Relaxed surfaces of AlTiOs2 (P63/mmc)

Miller indices refer to the conventional cell with roughly a = 4.3 Å, c = 7.7 Å. A slab's termination, or an adsorbate's site, needn't be the most stable one. Unless it was free, the lattice is the bulk crystal's, which may come from another functional.

A (0001) slab (4 Al, 8 Os and 4 Ti atoms), relaxed in r2SCAN with the first 6 atoms held:
16
Lattice="4.2062 0 0 -2.1031 3.6427 0 0 0 29.835" pbc="T T F"
Os 2.103 1.214 12.632
Al 0 0 13.475
Os 0 2.428 14.318
Ti 2.103 1.214 15.517
Os 0 2.428 16.716
Al 0 0 17.559
Ti 2.103 1.214 7.635
Os 0 2.428 8.548
Al 0 0 9.335
Os 2.103 1.214 10.237
Ti 0 2.428 11.389
Os 2.103 1.214 18.598
Ti 0 2.428 19.334
Os 2.103 1.214 21.123
Os 0 2.428 21.707
Al 0 0 22.352

A (10-13) slab (20 Al, 40 Os and 20 Ti atoms), relaxed in r2SCAN with the first 26 atoms held:
80
Lattice="8.4124 0 0 2.1031 13.6427 0 0 0 25.6032" pbc="T T F"
Ti 4.206 8.057 10.803
Ti 8.412 8.057 10.803
Os 2.103 12.701 10.933
Os 6.309 12.701 10.933
Al 2.103 10.251 11.711
Al 6.309 10.251 11.711
Os 2.103 7.802 12.49
Os 6.309 7.802 12.49
Ti 4.206 12.446 12.62
Ti 8.412 12.446 12.62
Os 4.206 3.448 12.75
Os 8.412 3.448 12.75
Al 2.103 1.971 12.802
Al 6.309 1.971 12.802
Os 4.206 0.494 12.853
Os 8.412 0.494 12.853
Ti 2.103 5.139 12.983
Ti 6.309 5.139 12.983
Os 4.206 9.783 13.113
Os 8.412 9.783 13.113
Al 4.206 7.334 13.892
Al 8.412 7.334 13.892
Os 4.206 4.884 14.671
Os 8.412 4.884 14.671
Ti 2.103 9.528 14.801
Ti 6.309 9.528 14.801
Al 2.072 7.71 7.991
Al 6.355 7.755 8.147
Al 8.412 3.516 8.173
Ti 2.321 4.903 8.341
Os 4.206 0.72 8.439
Ti 6.092 4.907 8.354
Os 8.429 6.232 8.539
Os 4.2 9.072 8.492
Os 8.411 0.702 8.585
Os 2.096 1.927 8.553
Os 6.315 1.927 8.553
Os 8.442 8.948 8.573
Os 4.201 6.528 8.667
Ti 6.314 10.92 8.849
Ti 2.104 11.052 8.868
Al 4.249 13.094 9.458
Al 8.37 13.092 9.46
Os 8.416 10.71 10.242
Os 4.204 10.717 10.261
Ti 4.205 1.839 10.538
Os 2.094 3.374 10.506
Os 6.316 3.375 10.507
Os 2.122 6.333 10.602
Os 6.289 6.337 10.604
Ti 8.412 1.849 10.656
Al 4.205 4.88 10.675
Al 8.41 4.948 10.716
Ti 4.206 2.094 14.947
Al 6.312 12.638 14.887
Al 2.104 12.705 14.928
Os 8.433 11.248 14.999
Os 4.187 11.252 15.001
Os 2.112 0.568 15.097
Os 6.303 0.567 15.096
Ti 8.414 2.103 15.065
Os 2.106 6.868 15.342
Os 6.305 6.875 15.361
Al 2.061 4.491 16.145
Al 6.352 4.493 16.143
Ti 4.206 6.533 16.735
Ti 8.408 6.665 16.754
Os 2.108 11.057 16.936
Os 2.11 2.015 17.05
Os 6.303 2.015 17.05
Os 4.207 3.241 17.018
Os 6.28 8.637 17.03
Os 2.109 8.513 17.111
Os 6.293 11.353 17.064
Os 8.412 3.222 17.165
Ti 8.63 12.678 17.249
Ti 3.988 12.682 17.262
Al 4.207 0.427 17.43
Al 8.367 9.83 17.456
Al 4.238 9.875 17.613
